Relaxed point defects in GaTe (C2/m)

Each is one defect in a periodic cell, named by the atoms that it adds and removes. Nearby atoms may have rearranged, and its site needn't be the most stable one. Unless it was free, the lattice is the bulk crystal's, which may come from another functional.

Te in place of one Ga atom (Ga23Te25, charge +2, atomic moments summing to 0.6 μB), relaxed in r2SCAN+rVV10:
48
Lattice="-8.7986 6.1256 0.0635 -2.7106 4.0837 10.1901 8.7986 10.2093 -0.0635" pbc="T T T"
Ga -2.627 2.056 0.848
Ga 6.259 8.167 0.803
Ga -2.629 6.11 0.871
Ga -2.552 10.201 0.893
Te -0.893 12.239 1.509
Te 2.395 10.182 1.716
Te 7.649 10.232 1.731
Te -1.166 4.072 1.787
Te 2.414 6.117 1.791
Te -1.147 8.122 1.814
Te -6.437 8.166 1.818
Te 2.354 14.297 1.756
Ga 4.107 8.166 1.996
Ga 4.053 12.266 1.974
Ga -4.749 6.124 2.057
Ga -4.716 10.173 2.074
Ga -2.238 4.075 4.249
Te -2.381 12.247 4.171
Ga -2.22 16.469 4.249
Ga -2.205 8.041 4.276
Te 4.803 12.297 4.53
Te -3.978 6.083 4.601
Te -4.08 9.959 4.699
Te -4.071 14.535 4.695
Te 1.177 14.334 5.537
Te 1.247 6.111 5.597
Te 1.201 10.183 5.57
Te -7.565 8.186 5.665
Ga -0.488 4.095 5.931
Ga -0.499 16.401 5.947
Ga -0.477 8.117 5.969
Ga -0.348 12.263 6.082
Ga 2.023 10.233 8.139
Ga 2.02 14.338 8.101
Ga -6.768 8.181 8.203
Ga -6.777 12.235 8.202
Te 3.699 12.289 8.345
Te -5.066 6.141 8.404
Te -1.558 8.172 8.417
Te -5.065 10.216 8.44
Te -1.58 12.258 8.403
Te -5.107 14.295 8.439
Te -1.575 16.377 8.41
Te -10.365 10.226 8.456
Ga -0.093 10.187 9.33
Ga -0.099 14.329 9.277
Ga -0.09 18.405 9.319
Ga -8.896 12.237 9.376

Te in place of one Ga atom (Ga23Te25, charge -2, atomic moments summing to 0.6 μB), relaxed in r2SCAN+rVV10:
48
Lattice="-8.7986 6.1256 0.0635 -2.7106 4.0837 10.1901 8.7986 10.2093 -0.0635" pbc="T T T"
Ga -2.645 2.037 0.842
Ga 6.249 8.095 0.847
Ga -2.629 6.17 0.886
Ga -2.533 10.33 1
Te -0.759 12.304 1.127
Te -1.17 4.077 1.74
Te 2.423 10.162 1.711
Te 2.364 14.32 1.733
Te 2.366 6.14 1.827
Te -6.413 8.185 1.791
Te 7.593 10.217 1.77
Te -1.199 8.174 1.888
Ga 4.037 12.246 1.959
Ga -4.732 6.141 2.078
Ga 4.172 8.096 2.15
Ga -4.695 10.241 2.224
Te -1.84 11.623 4.024
Ga -2.243 4.101 4.204
Ga -2.372 16.31 4.29
Ga -2.34 8.423 4.353
Te 4.835 12.341 4.484
Te -3.886 6.126 4.59
Te -4.183 14.512 4.742
Te -4.498 9.9 4.819
Te 1.157 14.302 5.526
Te 1.17 6.173 5.578
Te -7.592 8.14 5.625
Te 1.357 10.184 5.705
Ga -0.478 4.086 5.869
Ga -0.541 16.362 5.878
Ga -0.503 8.27 5.954
Ga -0.369 12.161 6.017
Ga 1.978 14.338 8.054
Ga -6.779 8.193 8.159
Ga 2.077 10.216 8.223
Ga -6.783 12.281 8.168
Te -1.575 16.369 8.323
Te -5.083 6.146 8.383
Te -1.519 8.215 8.45
Te -10.342 10.226 8.41
Te -5.082 10.233 8.436
Te -1.556 12.256 8.427
Te 3.677 12.326 8.363
Te -5.087 14.264 8.515
Ga -0.11 14.334 9.281
Ga -0.101 18.372 9.28
Ga -0.046 10.24 9.397
Ga -8.88 12.247 9.366

Te in place of one Ga atom (Ga23Te25, charge -4, atomic moments summing to 0.6 μB), loosely relaxed in r2SCAN+rVV10:
48
Lattice="-8.7986 6.1256 0.0635 -2.7106 4.0837 10.1901 8.7986 10.2093 -0.0635" pbc="T T T"
Te -3.607 5.75 0.575
Ga -3.015 3.02 0.834
Ga 6.176 8.219 0.799
Ga -2.549 10.03 0.763
Te 2.376 6.03 1.671
Te 7.382 10.32 1.697
Te -1.258 12.205 1.676
Te -6.517 8.121 1.777
Te -1.027 8.208 1.843
Ga -4.714 10.075 1.844
Te 2.389 10.186 1.774
Ga 4.035 8.091 1.896
Ga 3.92 12.371 2.093
Te 1.895 14.127 2.071
Te -1.003 3.943 2.25
Ga -5.23 5.898 2.531
Ga -2.195 8.153 4.161
Ga -2.219 12.201 4.169
Ga -2.301 16.289 4.216
Ga -2.334 4.029 4.435
Te -3.941 10.175 4.365
Te -3.973 14.206 4.523
Te 4.762 12.191 4.637
Te -3.962 6.142 4.83
Te 1.122 6.067 5.449
Te -7.707 8.112 5.418
Te 1.225 10.173 5.581
Te 1.236 14.313 5.689
Ga -0.537 8.14 5.949
Ga -0.458 12.245 5.887
Ga -0.566 16.3 5.919
Ga -0.542 4.015 6.037
Te -4.751 10.252 7.788
Ga -6.681 8.368 7.896
Ga -6.505 12.17 7.9
Ga 2.103 10.252 8.119
Ga 2.087 14.443 8.243
Te -4.983 14.332 8.295
Te -1.306 7.989 8.449
Te -1.466 12.224 8.379
Te 3.761 12.339 8.356
Te -1.537 16.293 8.384
Te -5.034 6.282 8.572
Te -10.135 10.102 8.61
Ga -0.041 10.114 9.237
Ga -0.072 14.308 9.321
Ga -8.546 8.035 9.561
Ga -8.194 11.613 9.573

Ga in place of one Te atom (Ga49Te47, charge -1), relaxed in r2SCAN+rVV10:
96
Lattice="-8.7986 10.2093 0.0635 -11.5092 -2.0419 10.2536 6.088 10.2093 10.1266" pbc="T T T"
Ga -2.647 2.039 0.849
Te -1.167 4.06 1.788
Te -6.424 8.153 1.826
Te -9.975 10.21 1.817
Ga -4.709 6.128 2.05
Ga -2.19 8.161 4.246
Ga -2.228 4.072 4.266
Ga -11.026 10.214 4.291
Te -3.943 2.038 4.576
Te -3.913 6.133 4.589
Te -12.733 8.177 4.627
Te -3.896 10.202 4.579
Te 1.25 6.105 5.603
Te -7.554 4.085 5.68
Te -7.596 8.168 5.686
Te -7.565 12.256 5.678
Ga -0.473 4.079 5.937
Ga -9.282 6.117 5.946
Ga -0.434 8.161 5.913
Ga -9.271 2.055 5.985
Ga -9.279 10.219 5.958
Ga 2.068 10.203 8.099
Ga -6.788 4.113 8.235
Ga -15.534 6.115 8.243
Ga -15.551 10.213 8.243
Ga -6.817 12.234 8.237
Ga -6.755 16.323 8.21
Ga -6.989 8.172 8.313
Te 3.753 8.152 8.342
Te -5.077 2.064 8.409
Te -1.551 4.111 8.399
Te -10.4 6.068 8.38
Te -1.518 8.181 8.376
Te -10.411 10.251 8.384
Te -1.5 12.245 8.372
Te -5.088 14.262 8.429
Te -10.328 2.008 8.464
Te -13.826 4.071 8.481
Te -5.175 6.19 8.524
Te -13.846 8.164 8.468
Te -5.196 10.169 8.526
Ga -0.073 6.138 9.323
Ga -0.041 10.205 9.296
Ga -0.038 14.278 9.312
Ga -8.852 -0.021 9.381
Ga -8.91 4.085 9.396
Ga -8.936 12.242 9.407
Ga -9.162 8.16 9.496
Ga -5.364 18.389 11.031
Ga -14.104 4.077 11.115
Ga -14.106 8.147 11.103
Ga -14.124 12.252 11.111
Ga -5.39 14.285 11.059
Ga -5.552 6.113 11.168
Ga -5.583 10.23 11.174
Ga -8.849 8.156 11.867
Te -0.372 10.224 11.925
Te -0.335 14.306 11.943
Te -3.91 16.336 11.931
Te -9.194 3.975 12.03
Te -12.622 6.114 12.026
Te -4.02 8.182 11.99
Te -12.644 10.194 12.016
Te -3.955 12.237 11.987
Te -9.242 12.336 12.038
Te -12.716 14.318 12.029
Te -9.185 16.378 12.015
Te -17.926 10.165 12.077
Ga -7.439 2.003 12.231
Ga 1.33 8.183 12.161
Ga 1.34 12.247 12.169
Ga -7.504 14.319 12.234
Ga -16.217 8.14 12.291
Ga -7.682 6.138 12.397
Ga -7.713 10.182 12.416
Ga -4.948 16.33 14.408
Ga -5.005 8.169 14.464
Ga -13.701 10.203 14.495
Ga -4.955 12.277 14.467
Ga -13.711 14.265 14.51
Te -6.623 6.062 14.847
Te -15.417 12.225 14.836
Te -6.673 14.315 14.769
Te -6.648 10.26 14.865
Te -10.231 8.149 15.799
Te -1.495 10.202 15.776
Te -10.274 16.334 15.841
Te -10.217 12.225 15.856
Ga -3.21 8.16 16.097
Ga -11.934 10.195 16.155
Ga -11.94 14.257 16.159
Ga -9.432 12.239 18.394
Te -4.222 8.141 18.599
Te -7.737 10.195 18.608
Te -13.002 14.278 18.64
Ga -11.546 16.317 19.571
